Relaxed structures from a DFT study of interstitial H in amorphous In-Ga oxide (In:Ga = 1:2)

They can include metastable forms and reference structures, such as a clean host or a free molecule. Learned potentials proposed many of the starting structures, and made any amorphous part.

A periodic cell (Ga48HIn24O108, charge -1), relaxed in r2SCAN:
181
Lattice="13.0655 0 0 0 13.0655 0 0 0 13.0655" pbc="T T T"
O 11.922 0.289 0.007
O 4.304 7.704 0.117
O 7.4 8.983 0.279
Ga 1.864 10.03 0.436
Ga 7.648 2.267 0.453
O 7.444 4.127 0.453
O 12.244 8.121 0.524
O 3.807 2.588 0.683
O 1.23 0.741 0.951
O 9.409 1.991 1.028
O 11.665 5.27 0.99
O 2.965 5.662 1.085
Ga 0.548 5.136 1.178
O 6.629 6.597 1.335
O 11.341 11.018 1.327
In 3.338 0.448 1.377
O 7.912 12.147 1.372
Ga 12.824 12.322 1.427
O 1.889 8.506 1.484
O 11.827 2.512 1.831
Ga 3.227 3.96 1.751
Ga 3.343 7.373 1.797
O 1.341 11.258 1.812
O 1.403 3.691 1.894
Ga 7.549 5.163 1.979
Ga 9.553 11.321 2.047
O 6.671 1.792 2.119
Ga 7.303 8.516 2.089
O 5.66 9.49 2.074
Ga 12.877 8.018 2.282
O 4.997 12.424 2.326
Ga 10.455 1.517 2.496
O 8.954 9.672 2.524
O 0.59 6.371 2.582
Ga 6.773 13.037 2.587
Ga 10.929 5.65 2.72
In 0.609 2.016 2.775
O 9.211 5.118 2.767
O 11.114 7.489 2.943
O 10.089 12.806 2.986
O 12.753 0.068 3.081
Ga 4.852 10.711 3.13
O 2.627 1.057 3.271
O 4.158 3.642 3.344
O 4.234 7 3.275
Ga 5.895 2.89 3.433
O 7.961 7.54 3.498
Ga 1.573 10.473 3.47
O 6.858 4.422 3.557
O 0.143 9.289 3.553
Ga 9.645 8.367 3.839
O 11.83 4.707 4.014
O 3.28 10.188 3.955
O 10.117 2.084 4.248
O 7.609 12.734 4.174
In 0.558 5.749 4.599
In 8.301 5.607 4.716
O 5.524 1.727 4.845
O 12.788 2.078 4.767
O 1.666 4.035 4.778
O 5.561 11.024 4.779
Ga -0.001 0.155 4.905
In 9.572 0.234 5.002
Ga 3.928 7.01 5.024
O 10.258 9.707 5.007
O 0.908 11.388 4.991
In 3.467 0.819 5.117
Ga 11.179 3.374 5.149
Ga 3.448 4.028 5.066
In 12.172 10.255 5.133
O 9.728 7.03 5.295
O 2.097 7.115 5.271
Ga 7.157 11.516 5.542
O 9.552 4.265 5.843
O 11.633 12.408 5.838
O 4.42 5.358 5.878
O 7.516 9.639 5.93
O 1.435 0.609 6.04
O 4.888 8.238 5.993
O 7.014 6.365 6.189
In 4.224 10.198 6.153
O 3.272 2.61 6.301
O 12.593 6.448 6.269
O 8.941 11.866 6.327
Ga 6.508 1.679 6.427
In 0.946 2.71 6.506
Ga 6.65 8.127 6.524
O 3.741 12.354 6.536
O 8.394 1.585 6.562
Ga 10.772 6.756 6.721
O 12.915 9.341 6.829
O 12.034 3.505 6.866
O 6.842 3.624 6.886
O 6.576 12.724 6.887
In 1.362 7.885 7.034
In 9.279 9.848 6.962
Ga 5.886 5.205 7.134
In 1.747 11.78 7.087
Ga 8.697 3.369 7.17
O 2.5 9.775 7.332
O 1.435 4.632 7.541
O 10.37 8.236 7.789
Ga 11.621 12.324 7.773
O 5.397 1.495 7.892
Ga 12.758 5.221 7.914
Ga 5.034 12.599 8.004
In 8.469 0.001 8.102
Ga 3.874 2.435 8.114
O 5.083 10.668 8.078
O 10.539 0.622 8.209
O 10.93 5.615 8.155
O 10.79 10.717 8.231
O 3.056 7.227 8.289
O 7.07 8.399 8.306
Ga 11.876 9.162 8.316
O 0.236 12.014 8.406
O 0.371 1.918 8.492
O 4.175 4.222 8.5
Ga 2.694 5.442 8.613
O 2.998 0.966 8.746
O 0.26 7.001 8.659
O 9.526 3.262 8.809
O 6.21 5.887 8.84
In 11.485 2.458 8.877
O 8.22 11.162 8.948
In 3.195 9.052 9.44
Ga 7.511 7.134 9.593
In 6.507 10.106 9.566
O 7.763 1.164 9.707
Ga 1.534 1.299 9.723
O 12.44 4.317 9.732
O 12.711 9.31 9.917
O 5.35 12.657 9.873
Ga 10.775 5.539 10.011
O 2.462 10.952 10.035
O 9.062 6.289 10.061
In 5.532 4.458 10.214
O 2.133 5.2 10.324
Ga 8.806 2.549 10.417
Ga 0.293 7.616 10.396
In 9.683 10.617 10.368
O 8.168 8.987 10.543
In 0.407 11.251 10.458
Ga 6.172 1.086 10.614
O 7.436 3.846 10.618
O 11.423 11.778 10.643
O 4.928 2.452 10.693
O 4.848 9.429 10.682
O 10.617 1.759 10.892
O 0.826 0.204 10.993
O 2.036 2.59 11.068
Ga 0.743 4.136 11.081
O 11.83 6.778 11.065
O 1.968 8.021 11.053
In 4.031 11.681 11.238
O 6.911 6.797 11.471
Ga 10.724 0.065 11.648
O 10.311 4.494 11.604
O 9.106 12.213 11.796
O 4.629 5.271 11.903
In 8.376 5.253 11.865
Ga 3.619 2.166 11.953
H 8.643 2.429 12.043
In 2.771 6.318 12.024
O 6.175 11.253 11.984
O 10.256 9.449 12.052
O 12.878 2.94 12.236
Ga 8.679 8.374 12.213
O 3.662 0.356 12.355
O 6.737 0.957 12.452
Ga 0.419 1.236 12.457
O 0.843 5.475 12.478
O 0.353 10.475 12.497
Ga 7.492 12.304 12.645
Ga 5.696 6.476 12.83
Ga 11.271 6.674 12.824
In 10.956 3.069 12.997
O 9.439 6.852 12.959
In 5.377 9.563 12.951
Ga 11.737 9.829 13.016
O 3.512 10.638 13.047

A periodic cell (Ga48HIn24O108, charge -1), relaxed in HSE06:
181
Lattice="13.0655 0 0 0 13.0655 0 0 0 13.0655" pbc="T T T"
O 4.317 7.72 0.12
O 7.388 8.965 0.272
Ga 1.851 10.021 0.42
Ga 7.647 2.276 0.47
O 7.466 4.129 0.457
O 12.225 8.12 0.534
O 3.789 2.591 0.687
O 1.239 0.748 0.948
O 9.406 1.985 1.025
O 11.664 5.287 1.006
O 3.004 5.659 1.082
Ga 0.521 5.121 1.199
O 6.624 6.592 1.331
O 11.327 11.025 1.311
In 3.345 0.472 1.39
O 7.914 12.161 1.379
Ga 12.812 12.318 1.42
O 1.885 8.499 1.469
O 11.821 2.496 1.806
Ga 3.222 3.962 1.761
Ga 3.347 7.375 1.785
O 1.314 11.245 1.79
O 1.401 3.7 1.925
Ga 7.548 5.17 1.979
Ga 9.551 11.33 2.045
O 6.667 1.798 2.13
Ga 7.31 8.535 2.088
O 5.681 9.523 2.079
Ga 12.889 8.014 2.276
O 4.996 12.436 2.345
Ga 10.452 1.522 2.496
O 8.957 9.681 2.515
O 0.597 6.369 2.592
Ga 6.771 13.043 2.592
Ga 10.927 5.657 2.727
In 0.599 2.005 2.75
O 9.206 5.147 2.774
O 11.125 7.491 2.949
O 10.084 12.813 2.988
O 12.756 0.067 3.07
Ga 4.857 10.722 3.145
O 2.63 1.055 3.277
O 4.207 7.044 3.286
Ga 5.894 2.899 3.444
O 4.158 3.654 3.353
O 7.97 7.556 3.49
O 0.157 9.29 3.542
Ga 1.574 10.484 3.451
O 6.87 4.421 3.555
Ga 9.655 8.365 3.819
O 3.276 10.222 3.946
O 11.83 4.713 4.014
O 7.601 12.728 4.179
O 10.133 2.073 4.252
In 0.559 5.758 4.605
O 12.805 2.082 4.746
In 8.308 5.622 4.713
O 1.666 4.062 4.812
O 5.566 10.999 4.799
Ga 13.058 0.164 4.895
O 5.52 1.736 4.85
In 9.556 0.235 4.993
Ga 3.927 7.019 5.035
O 10.288 9.713 4.971
O 0.905 11.392 4.975
In 3.456 0.827 5.122
Ga 11.179 3.382 5.143
Ga 3.445 4.036 5.074
In 12.199 10.244 5.121
O 9.734 7.035 5.294
O 2.1 7.107 5.307
Ga 7.15 11.522 5.56
O 9.543 4.262 5.833
O 11.639 12.406 5.829
O 4.429 5.361 5.878
O 1.427 0.609 6.035
O 4.889 8.247 6.002
O 7.525 9.645 5.973
O 7.018 6.374 6.178
In 4.229 10.203 6.177
O 3.265 2.611 6.292
O 12.594 6.429 6.27
O 8.94 11.873 6.322
Ga 6.505 1.68 6.429
In 0.935 2.709 6.502
Ga 6.649 8.13 6.535
O 3.732 12.366 6.536
O 8.39 1.581 6.562
Ga 10.784 6.756 6.716
O 12.923 9.323 6.811
O 12.028 3.493 6.856
O 6.846 3.622 6.882
In 9.33 9.854 6.895
O 6.581 12.74 6.893
Ga 5.904 5.206 7.121
In 1.383 7.894 7.055
In 1.74 11.775 7.057
Ga 8.697 3.362 7.159
O 2.507 9.787 7.339
O 1.43 4.606 7.567
O 10.389 8.251 7.758
Ga 11.626 12.327 7.759
O 5.382 1.502 7.883
Ga 12.76 5.215 7.913
Ga 5.037 12.613 8.008
In 8.474 0 8.104
Ga 3.864 2.446 8.102
O 5.11 10.696 8.063
O 10.539 0.615 8.206
O 10.94 5.624 8.159
O 10.783 10.724 8.203
O 3.05 7.231 8.33
O 7.026 8.362 8.326
Ga 11.878 9.19 8.297
O 0.238 11.987 8.383
O 0.349 1.909 8.486
O 4.154 4.22 8.523
Ga 2.674 5.439 8.636
O 2.984 0.997 8.748
O 0.293 6.974 8.655
O 9.522 3.248 8.801
O 6.224 5.849 8.834
In 11.475 2.453 8.871
O 8.206 11.192 8.984
In 3.185 9.034 9.497
In 6.514 10.081 9.529
Ga 7.507 7.102 9.595
O 7.748 1.165 9.699
Ga 1.519 1.304 9.716
O 12.429 4.304 9.735
O 12.738 9.299 9.881
O 5.318 12.679 9.883
Ga 10.785 5.537 10.015
O 9.067 6.275 10.056
O 2.459 10.922 10.078
In 5.528 4.448 10.214
O 2.121 5.175 10.345
Ga 8.79 2.543 10.405
Ga 0.295 7.606 10.381
In 9.657 10.622 10.38
In 0.404 11.243 10.448
O 8.168 8.993 10.535
Ga 6.165 1.088 10.62
O 7.43 3.846 10.626
O 11.413 11.756 10.624
O 4.931 2.458 10.726
O 4.863 9.456 10.671
O 10.615 1.744 10.886
O 0.818 0.194 10.976
O 2.015 2.562 11.094
Ga 0.724 4.125 11.095
O 11.847 6.769 11.069
O 1.965 7.983 11.064
In 4.035 11.678 11.249
O 6.932 6.791 11.47
Ga 10.735 0.049 11.633
O 10.328 4.511 11.626
O 9.114 12.21 11.813
In 8.386 5.241 11.861
O 4.639 5.309 11.876
Ga 3.609 2.15 11.96
H 8.688 2.47 12.039
In 2.764 6.288 12.035
O 10.248 9.447 12.046
O 6.153 11.282 12.032
O 12.862 2.918 12.231
Ga 8.668 8.368 12.2
O 3.668 0.347 12.38
O 6.773 0.976 12.445
Ga 0.434 1.225 12.447
O 0.854 5.441 12.506
O 0.34 10.446 12.477
Ga 7.497 12.315 12.652
Ga 5.703 6.498 12.822
Ga 11.267 6.667 12.822
O 9.438 6.852 12.938
In 10.938 3.025 12.961
In 5.376 9.582 12.968
Ga 11.724 9.822 13.014
O 3.5 10.618 13.035
O 11.94 0.268 13.052

A periodic cell (Ga48HIn24O108, charge -1), relaxed in r2SCAN:
181
Lattice="13.0655 0 0 0 13.0655 0 0 0 13.0655" pbc="T T T"
O 11.822 0.369 0.015
O 4.353 7.627 0.132
In 10.719 3.45 0.29
O 7.379 8.846 0.262
Ga 1.89 10.096 0.445
O 12.338 8.264 0.512
Ga 7.473 2.21 0.638
O 7.201 4.021 0.552
O 3.774 2.571 0.714
O 1.114 0.858 0.886
O 9.227 1.813 1.012
O 11.811 5.462 1.034
O 2.869 5.674 1.132
Ga 0.718 5.296 1.183
O 11.325 11.077 1.285
In 3.205 0.382 1.385
O 6.666 6.545 1.436
O 7.832 12.094 1.406
Ga 12.821 12.407 1.358
O 1.938 8.587 1.5
Ga 3.204 3.94 1.774
Ga 3.345 7.395 1.809
O 1.457 11.412 1.794
O 11.705 2.528 1.894
O 1.362 3.725 1.872
Ga 7.543 5.054 2.026
Ga 9.518 11.296 2.02
Ga 7.273 8.435 2.093
O 5.652 9.443 2.059
O 6.521 1.692 2.201
Ga 12.894 8.104 2.291
O 4.906 12.355 2.368
Ga 10.356 1.431 2.451
O 8.953 9.632 2.468
O 0.673 6.502 2.621
Ga 6.679 12.939 2.648
In 0.54 2.063 2.742
Ga 10.945 5.739 2.725
O 9.225 5.183 2.758
O 11.136 7.571 2.943
O 10.059 12.739 3
O 12.724 0.083 3.05
Ga 4.831 10.634 3.141
O 2.551 1.069 3.26
O 4.265 7.002 3.266
O 4.144 3.665 3.37
Ga 1.595 10.569 3.445
Ga 5.842 2.863 3.49
O 0.122 9.444 3.48
O 6.905 4.331 3.623
O 7.939 7.589 3.584
Ga 9.641 8.409 3.831
O 11.86 4.762 3.978
O 3.26 10.159 3.987
O 10.11 2.039 4.218
O 7.576 12.648 4.196
In 0.602 5.775 4.584
O 12.777 2.104 4.743
O 1.665 4.037 4.746
In 8.279 5.684 4.724
O 5.448 1.623 4.827
O 5.581 10.91 4.787
Ga 13.057 0.19 4.87
In 9.54 0.203 4.991
Ga 11.191 3.38 5.047
Ga 3.96 7.01 5.019
O 10.257 9.742 4.996
O 0.927 11.444 4.979
In 3.413 0.822 5.106
Ga 3.436 4.055 5.093
In 12.172 10.319 5.105
O 2.134 7.145 5.257
O 9.761 7.07 5.291
Ga 7.15 11.439 5.577
O 9.545 4.256 5.694
O 11.638 12.419 5.815
O 4.431 5.368 5.888
O 1.419 0.638 6.032
O 4.891 8.233 6.012
O 7.507 9.587 6.096
O 12.673 6.518 6.247
In 4.207 10.186 6.17
O 3.269 2.624 6.309
O 7.007 6.316 6.278
O 8.935 11.829 6.33
O 8.317 1.485 6.425
Ga 6.434 1.57 6.397
In 0.961 2.74 6.481
O 3.718 12.353 6.549
Ga 6.615 8.07 6.637
O 6.765 3.532 6.744
Ga 10.866 6.839 6.666
O 12.073 3.596 6.773
O 12.923 9.379 6.791
Ga 8.616 3.29 6.891
O 6.543 12.643 6.916
In 1.394 7.912 7.016
In 9.34 9.843 6.962
In 1.718 11.794 7.067
Ga 5.869 5.101 7.202
O 2.478 9.797 7.343
O 1.545 4.7 7.471
O 10.447 8.257 7.824
Ga 11.625 12.382 7.753
O 5.346 1.447 7.879
Ga 12.864 5.269 7.887
O 10.981 5.635 8.049
Ga 5.004 12.571 8.033
O 10.515 0.671 8.113
Ga 3.889 2.486 8.126
O 5.008 10.637 8.145
In 8.465 13.031 8.075
O 10.805 10.765 8.244
O 3.09 7.269 8.294
Ga 11.941 9.252 8.321
O 0.298 1.877 8.398
O 0.221 12.015 8.4
O 9.434 3.2 8.498
O 4.303 4.266 8.482
O 6.853 8.282 8.454
Ga 2.792 5.467 8.602
In 11.452 2.603 8.685
O 0.271 7.063 8.651
O 2.953 1.111 8.845
O 6.451 5.644 8.912
O 8.213 11.121 8.959
In 3.221 9.123 9.422
O 7.703 1.17 9.602
O 12.666 4.321 9.577
In 6.493 10.084 9.598
Ga 1.43 1.404 9.731
Ga 7.476 7.078 9.72
Ga 10.765 5.862 9.821
O 12.766 9.368 9.933
O 5.332 12.675 9.896
Ga 8.862 2.545 10.134
O 2.459 11.014 10.06
O 9.094 6.413 10.216
O 2.247 5.19 10.312
In 5.724 4.425 10.41
Ga 0.361 7.671 10.386
In 9.666 10.615 10.385
In 0.403 11.356 10.476
Ga 6.172 1.111 10.605
O 8.105 8.95 10.602
O 4.918 2.475 10.736
O 10.365 4.251 10.688
O 4.846 9.411 10.724
O 11.394 11.768 10.738
O 10.377 1.694 10.793
O 7.602 3.586 10.944
O 0.647 0.342 10.98
H 11.156 3.795 11.026
O 2.025 8.056 11.048
Ga 0.75 4.214 11.072
O 11.89 6.794 11.052
O 1.913 2.618 11.206
In 4.039 11.701 11.27
O 6.953 6.454 11.531
Ga 10.631 0.103 11.675
O 9.074 12.144 11.843
Ga 3.568 2.183 11.983
In 8.672 5.072 12.045
O 4.63 5.168 12.023
In 2.849 6.338 11.991
O 10.303 9.405 12.009
O 6.157 11.259 12.012
O 12.574 3.116 12.141
Ga 8.735 8.343 12.228
O 3.622 0.366 12.378
O 6.854 1.004 12.397
Ga 0.22 1.439 12.431
O 0.888 5.563 12.438
O 0.385 10.611 12.53
Ga 7.471 12.306 12.675
Ga 11.4 6.833 12.85
Ga 5.753 6.354 12.929
In 5.384 9.521 12.934
O 9.566 6.867 12.974
Ga 11.751 9.945 12.961
O 3.549 10.635 13.052

A periodic cell (Ga48HIn24O108, charge -1), relaxed in HSE06:
181
Lattice="13.0655 0 0 0 13.0655 0 0 0 13.0655" pbc="T T T"
O 4.358 7.64 0.132
In 10.714 3.438 0.282
O 7.365 8.833 0.256
Ga 1.87 10.087 0.43
O 12.32 8.261 0.524
O 7.214 4.017 0.557
Ga 7.481 2.212 0.652
O 3.756 2.584 0.708
O 1.123 0.86 0.888
O 9.223 1.811 1.04
O 11.816 5.469 1.04
O 2.884 5.673 1.129
Ga 0.709 5.287 1.194
O 11.313 11.08 1.282
In 3.226 0.429 1.393
O 6.663 6.545 1.436
O 7.837 12.105 1.417
Ga 12.81 12.401 1.363
O 1.931 8.581 1.49
Ga 3.201 3.946 1.783
Ga 3.344 7.398 1.798
O 1.403 11.382 1.779
O 11.699 2.517 1.884
O 1.365 3.733 1.906
Ga 7.543 5.059 2.023
Ga 9.515 11.301 2.026
Ga 7.272 8.444 2.091
O 5.666 9.468 2.065
O 6.516 1.697 2.209
Ga 12.897 8.096 2.293
O 4.91 12.364 2.38
Ga 10.353 1.433 2.467
O 8.955 9.634 2.462
O 0.674 6.496 2.628
In 0.532 2.054 2.724
Ga 10.944 5.736 2.724
Ga 6.68 12.945 2.654
O 9.221 5.202 2.76
O 11.139 7.564 2.941
O 12.725 0.089 3.045
O 10.055 12.74 3.012
Ga 4.834 10.644 3.154
O 2.561 1.065 3.265
O 4.238 7.033 3.273
O 4.146 3.674 3.374
Ga 1.589 10.564 3.432
Ga 5.843 2.872 3.498
O 0.131 9.424 3.491
O 6.912 4.335 3.619
O 7.946 7.597 3.578
Ga 9.649 8.405 3.812
O 11.859 4.768 3.981
O 3.255 10.189 3.98
O 10.13 2.023 4.237
O 7.567 12.642 4.204
In 0.603 5.783 4.588
O 12.796 2.109 4.726
In 8.285 5.695 4.721
O 5.442 1.638 4.834
O 1.667 4.063 4.776
O 5.581 10.894 4.806
Ga 13.049 0.196 4.865
In 9.524 0.197 4.991
Ga 11.194 3.384 5.043
Ga 3.96 7.017 5.027
O 10.281 9.742 4.967
O 0.92 11.445 4.965
In 3.407 0.826 5.112
Ga 3.436 4.062 5.098
In 12.19 10.309 5.104
O 2.138 7.137 5.287
O 9.768 7.071 5.288
Ga 7.141 11.443 5.595
O 9.536 4.251 5.68
O 11.645 12.412 5.811
O 4.44 5.37 5.885
O 1.414 0.635 6.023
O 4.893 8.239 6.019
O 7.514 9.592 6.13
O 12.68 6.506 6.247
In 4.213 10.189 6.192
O 3.259 2.625 6.298
O 7.01 6.319 6.274
O 8.93 11.829 6.332
O 8.312 1.482 6.422
Ga 6.433 1.571 6.399
In 0.955 2.739 6.474
Ga 6.616 8.069 6.642
O 3.707 12.361 6.553
Ga 10.88 6.833 6.656
O 6.77 3.53 6.75
O 12.07 3.581 6.763
O 12.934 9.37 6.783
Ga 8.617 3.284 6.88
In 9.375 9.84 6.906
O 6.547 12.658 6.922
In 1.409 7.919 7.031
In 1.709 11.784 7.038
Ga 5.878 5.1 7.199
O 2.487 9.806 7.352
O 1.547 4.682 7.494
Ga 11.623 12.375 7.747
O 10.463 8.265 7.788
O 5.33 1.452 7.866
Ga 12.876 5.269 7.896
O 10.999 5.641 8.049
Ga 5.007 12.583 8.038
O 10.515 0.662 8.111
Ga 3.882 2.499 8.109
O 5.034 10.661 8.131
In 8.469 13.033 8.081
O 10.793 10.762 8.217
O 3.08 7.276 8.326
Ga 11.94 9.267 8.305
O 0.285 1.872 8.388
O 0.223 11.994 8.381
O 9.439 3.18 8.481
O 4.297 4.27 8.482
O 6.837 8.255 8.463
Ga 2.785 5.467 8.619
O 0.293 7.049 8.648
In 11.449 2.602 8.663
O 2.946 1.148 8.851
O 6.45 5.628 8.916
O 8.195 11.163 9.006
In 3.204 9.112 9.468
O 7.691 1.185 9.592
O 12.669 4.304 9.576
In 6.498 10.06 9.563
Ga 1.418 1.409 9.722
Ga 7.48 7.056 9.719
Ga 10.771 5.855 9.818
O 12.775 9.36 9.906
O 5.303 12.699 9.908
Ga 8.862 2.549 10.125
O 2.452 10.991 10.098
O 9.106 6.418 10.204
O 2.245 5.173 10.326
In 5.73 4.417 10.411
Ga 0.356 7.667 10.375
In 9.642 10.624 10.404
In 0.393 11.351 10.468
Ga 6.175 1.111 10.614
O 8.109 8.962 10.593
O 10.363 4.238 10.654
O 4.856 9.442 10.712
O 11.378 11.77 10.701
O 10.359 1.684 10.794
O 4.932 2.483 10.765
O 7.611 3.606 10.928
O 0.651 0.333 10.966
H 11.144 3.784 11.004
Ga 0.743 4.199 11.079
O 11.9 6.781 11.054
O 2.018 8.024 11.053
O 1.907 2.603 11.207
In 4.04 11.701 11.282
O 6.99 6.474 11.54
Ga 10.634 0.096 11.665
O 9.081 12.141 11.869
Ga 3.561 2.172 11.978
In 8.694 5.06 12.043
O 4.655 5.215 11.994
In 2.846 6.317 11.997
O 10.291 9.41 12.011
O 12.576 3.094 12.143
O 6.132 11.286 12.062
Ga 8.72 8.334 12.215
O 3.628 0.365 12.398
O 6.875 1.012 12.399
Ga 0.229 1.421 12.426
O 0.901 5.532 12.454
O 0.366 10.575 12.503
Ga 7.473 12.313 12.688
Ga 11.397 6.83 12.85
Ga 5.77 6.39 12.916
In 5.378 9.541 12.948
O 9.569 6.867 12.951
Ga 11.736 9.936 12.97
O 3.529 10.617 13.039
O 11.84 0.343 13.062

A periodic cell (Ga48HIn24O108, charge -1), relaxed in r2SCAN:
181
Lattice="13.0655 0 0 0 13.0655 0 0 0 13.0655" pbc="T T T"
O 11.874 0.258 0.016
O 4.209 7.793 0.068
O 7.35 8.92 0.197
Ga 1.842 10.072 0.438
O 12.27 8.076 0.502
Ga 7.594 2.315 0.679
O 3.78 2.524 0.669
O 7.49 4.155 0.696
O 1.209 0.72 0.95
O 9.411 2.015 0.944
O 11.775 5.233 1.029
O 2.766 5.763 1.011
Ga 0.813 5.162 1.216
O 6.508 6.62 1.221
In 3.337 0.447 1.364
O 11.361 10.977 1.364
O 7.912 12.12 1.393
O 1.869 8.577 1.53
Ga 12.803 12.318 1.465
Ga 3.598 4.065 1.73
O 11.871 2.499 1.814
Ga 6.034 4.936 1.838
Ga 3.298 7.408 1.765
O 1.31 11.264 1.83
O 1.642 3.709 1.961
H 8.8 4.751 2.019
Ga 7.263 8.396 1.997
Ga 9.554 11.274 2.038
O 5.644 9.436 2.078
O 6.67 1.721 2.241
Ga 12.88 8.018 2.274
O 5.002 12.368 2.322
Ga 10.487 1.486 2.437
O 8.952 9.61 2.434
O 0.599 6.39 2.626
Ga 6.766 12.949 2.636
Ga 11.048 5.62 2.708
In 0.696 2.058 2.756
O 9.364 4.897 2.8
O 11.116 7.462 2.913
O 10.072 12.793 2.935
O 12.7 0.123 3.076
Ga 4.849 10.67 3.143
O 4.177 6.857 3.224
O 2.575 0.881 3.288
O 7.96 7.495 3.422
O 4.082 3.362 3.544
Ga 1.577 10.453 3.465
Ga 5.865 2.788 3.589
O 6.731 4.405 3.562
O 0.136 9.279 3.565
Ga 9.64 8.342 3.762
O 11.891 4.699 4.034
O 3.28 10.139 3.965
O 10.133 2.046 4.197
O 7.646 12.636 4.191
In 8.223 5.606 4.529
In 0.588 5.761 4.623
O 12.816 2.098 4.746
O 5.576 10.983 4.788
Ga 0.008 0.18 4.888
O 5.551 1.527 4.905
O 1.656 4.044 4.873
O 10.256 9.713 4.917
In 9.592 0.198 4.969
Ga 3.941 6.99 4.998
O 0.908 11.408 4.968
In 3.451 0.829 5.13
Ga 11.186 3.349 5.085
In 12.17 10.277 5.112
Ga 3.435 4.001 5.156
O 9.685 6.997 5.209
O 2.119 7.135 5.271
Ga 7.16 11.475 5.58
O 9.537 4.273 5.737
O 4.411 5.361 5.923
O 4.903 8.231 5.942
O 11.636 12.431 5.852
O 7.513 9.611 6.015
O 1.425 0.622 6.059
O 7.023 6.332 6.141
In 4.231 10.191 6.164
O 12.564 6.47 6.25
O 8.965 11.849 6.335
O 3.271 2.592 6.394
O 8.415 1.53 6.541
Ga 6.515 1.586 6.476
In 0.944 2.731 6.516
Ga 6.645 8.077 6.542
Ga 10.711 6.701 6.64
O 3.743 12.344 6.554
O 6.826 3.546 6.779
O 12.003 3.5 6.823
O 12.928 9.388 6.811
In 9.355 9.836 6.88
O 6.585 12.663 6.945
Ga 8.685 3.351 7.031
In 1.393 7.935 7.013
Ga 5.933 5.146 7.094
In 1.736 11.784 7.07
O 2.505 9.787 7.327
O 1.401 4.71 7.551
O 10.359 8.204 7.714
Ga 11.622 12.323 7.808
O 5.412 1.47 7.944
Ga 12.751 5.336 7.907
Ga 5.013 12.581 8.045
O 10.907 5.629 8.132
O 5.054 10.635 8.122
In 8.488 13.023 8.105
Ga 3.9 2.428 8.194
O 10.812 10.684 8.217
O 10.551 0.645 8.266
O 3.046 7.247 8.308
Ga 11.902 9.057 8.288
O 6.919 8.276 8.363
O 0.252 12.061 8.41
O 0.378 1.97 8.509
O 4.184 4.221 8.586
Ga 2.726 5.44 8.613
O 0.14 7.194 8.613
In 11.478 2.549 8.71
O 9.483 3.281 8.711
O 3.022 0.938 8.793
O 6.442 5.641 8.809
O 8.226 11.135 8.975
In 3.229 9.087 9.435
Ga 7.565 7.063 9.603
In 6.534 10.047 9.56
O 7.736 1.161 9.664
Ga 1.539 1.314 9.728
O 12.367 4.338 9.709
O 5.379 12.646 9.904
Ga 10.784 5.564 10.018
O 12.596 9.38 9.952
O 2.444 10.951 10.03
O 9.054 6.168 10.137
Ga 8.787 2.543 10.27
In 5.673 4.447 10.308
O 1.964 5.311 10.255
In 9.761 10.631 10.315
Ga 0.262 7.707 10.398
In 0.374 11.284 10.447
O 8.224 8.903 10.516
O 11.396 11.963 10.555
Ga 6.186 1.075 10.655
O 4.982 2.472 10.719
O 4.871 9.463 10.719
O 0.896 0.195 11.01
O 2.094 2.671 10.973
O 7.563 3.661 11.021
Ga 0.713 4.114 11.043
O 11.825 6.832 11.031
O 1.935 8.091 11.04
O 10.301 1.873 11.133
In 4.005 11.699 11.226
O 6.837 6.602 11.362
Ga 10.621 0.112 11.695
O 10.412 4.68 11.794
O 4.532 5.324 11.828
O 9.083 12.159 11.799
Ga 3.607 2.183 11.94
In 2.657 6.34 11.967
O 10.287 9.548 12.048
O 12.838 2.824 12.072
In 8.405 5.303 12.103
O 6.127 11.353 12.081
Ga 8.773 8.46 12.23
O 3.692 0.37 12.326
O 6.957 1.078 12.44
Ga 0.374 1.162 12.466
O 0.752 5.407 12.453
O 0.338 10.496 12.486
Ga 5.583 6.613 12.69
Ga 7.506 12.343 12.68
Ga 11.323 6.542 12.799
In 11.036 3.145 13.042
O 9.494 6.944 13.003
In 5.345 9.644 12.989
Ga 11.768 9.791 13.052
O 3.478 10.701 13.063
